Relaxed structures: Pd3Te4

In Pd3Te4, a fraction x of the Te atoms was replaced by Se. Every composition used one cell of 14 atoms with 8 of these sites, and the atoms and the lattice relaxed.

Pd3Te4 (C2/m), relaxed in r2SCAN+D3(BJ):
{"group": "C2/m", "cell": {"a": 6.989, "b": 4.016, "c": 11.769, "beta": 101.49}, "sites": [["Pd", "2a", 0, 0, 0], ["Pd", "4i", 0.1459, 0, 0.4408], ["Te", "4i", 0.057, 0.5, 0.6641], ["Te", "4i", 0.2074, 0.5, 0.1186]]}

Pd3Te4 (C2/m), relaxed in rVV10:
{"group": "C2/m", "cell": {"a": 7.128, "b": 4.102, "c": 12.133, "beta": 101.36}, "sites": [["Pd", "2a", 0, 0, 0], ["Pd", "4i", 0.1458, 0, 0.4405], ["Te", "4i", 0.0566, 0.5, 0.6636], ["Te", "4i", 0.207, 0.5, 0.1176]]}

Pd3Te3Se (Cm), relaxed in r2SCAN+D3(BJ):
{"group": "Cm", "cell": {"a": 23.023, "b": 3.947, "c": 6.871, "beta": 95.76}, "sites": [["Pd", "2a", 0, 0.5, 0.4945], ["Pd", "2a", 0.2162, 0.5, 0.5837], ["Pd", "2a", 0.2183, 0, 0.0617], ["Pd", "2a", 0.2764, 0, 0.4236], ["Pd", "2a", 0.2813, 0.5, 0.9267], ["Pd", "2a", 0.499, 0.5, 0.006], ["Se", "2a", 0.169, 0, 0.7233], ["Se", "2a", 0.4447, 0, 0.151], ["Te", "2a", 0.058, 0.5, 0.8524], ["Te", "2a", 0.0621, 0, 0.3541], ["Te", "2a", 0.1675, 0.5, 0.2249], ["Te", "2a", 0.3337, 0.5, 0.2796], ["Te", "2a", 0.334, 0, 0.7718], ["Te", "2a", 0.4396, 0.5, 0.6468]]}

Pd3Te3Se (Cm), relaxed in rVV10:
{"group": "Cm", "cell": {"a": 23.677, "b": 4.034, "c": 7.009, "beta": 95.7}, "sites": [["Pd", "2a", 0.2162, 0.5, 0.5839], ["Pd", "2a", 0.2181, 0, 0.0612], ["Pd", "2a", 0.2769, 0, 0.4234], ["Pd", "2a", 0.2815, 0.5, 0.9271], ["Pd", "2a", 0.4989, 0.5, 0.0058], ["Pd", "2a", 0.4999, 0, 0.4948], ["Se", "2a", 0.1688, 0, 0.7229], ["Se", "2a", 0.4447, 0, 0.1509], ["Te", "2a", 0.0579, 0.5, 0.8522], ["Te", "2a", 0.0614, 0, 0.3543], ["Te", "2a", 0.1679, 0.5, 0.2247], ["Te", "2a", 0.3338, 0, 0.7727], ["Te", "2a", 0.334, 0.5, 0.2794], ["Te", "2a", 0.44, 0.5, 0.6468]]}

Pd3Te2Se2 (Cm), relaxed in r2SCAN+D3(BJ):
{"group": "Cm", "cell": {"a": 6.756, "b": 3.879, "c": 11.491, "beta": 101.5}, "sites": [["Pd", "2a", 0.0021, 0, 0.0027], ["Pd", "2a", 0.1456, 0, 0.4426], ["Pd", "2a", 0.3578, 0.5, 0.5713], ["Se", "2a", 0.0566, 0.5, 0.6643], ["Se", "2a", 0.2082, 0.5, 0.1147], ["Te", "2a", 0.2918, 0, 0.8781], ["Te", "2a", 0.438, 0, 0.3264]]}

Pd3Te2Se2 (Cm), relaxed in rVV10:
{"group": "Cm", "cell": {"a": 6.893, "b": 3.963, "c": 11.813, "beta": 101.33}, "sites": [["Pd", "2a", 0.0018, 0, 0.0029], ["Pd", "2a", 0.1457, 0, 0.4417], ["Pd", "2a", 0.3579, 0.5, 0.5715], ["Se", "2a", 0.0563, 0.5, 0.6643], ["Se", "2a", 0.2072, 0.5, 0.1144], ["Te", "2a", 0.2923, 0, 0.879], ["Te", "2a", 0.4388, 0, 0.3261]]}

Pd6TeSe7 (Cm), relaxed in rVV10:
{"group": "Cm", "cell": {"a": 23.039, "b": 3.856, "c": 6.701, "beta": 95.43}, "sites": [["Pd", "2a", 0.2168, 0, 0.0715], ["Pd", "2a", 0.2171, 0.5, 0.5742], ["Pd", "2a", 0.2851, 0, 0.4263], ["Pd", "2a", 0.2858, 0.5, 0.9277], ["Pd", "2a", 0.4969, 0, 0.5053], ["Pd", "2a", 0.4979, 0.5, 0.9948], ["Se", "2a", 0.0548, 0.5, 0.8496], ["Se", "2a", 0.1663, 0, 0.7233], ["Se", "2a", 0.167, 0.5, 0.2236], ["Se", "2a", 0.3355, 0, 0.7755], ["Se", "2a", 0.3357, 0.5, 0.2765], ["Se", "2a", 0.4374, 0.5, 0.6476], ["Se", "2a", 0.4422, 0, 0.15], ["Te", "2a", 0.0615, 0, 0.3543]]}

Pd3Se4 (C2/m), relaxed in r2SCAN+D3(BJ):
{"group": "C2/m", "cell": {"a": 6.498, "b": 3.737, "c": 11.365, "beta": 101.14}, "sites": [["Pd", "2a", 0, 0, 0], ["Pd", "4i", 0.1425, 0, 0.4307], ["Se", "4i", 0.0593, 0.5, 0.6715], ["Se", "4i", 0.2067, 0.5, 0.1156]]}

Pd3Se4 (C2/m), relaxed in rVV10:
{"group": "C2/m", "cell": {"a": 6.634, "b": 3.815, "c": 11.643, "beta": 101.08}, "sites": [["Pd", "2a", 0, 0, 0], ["Pd", "4i", 0.1421, 0, 0.4299], ["Se", "4i", 0.0598, 0.5, 0.6728], ["Se", "4i", 0.2068, 0.5, 0.1156]]}
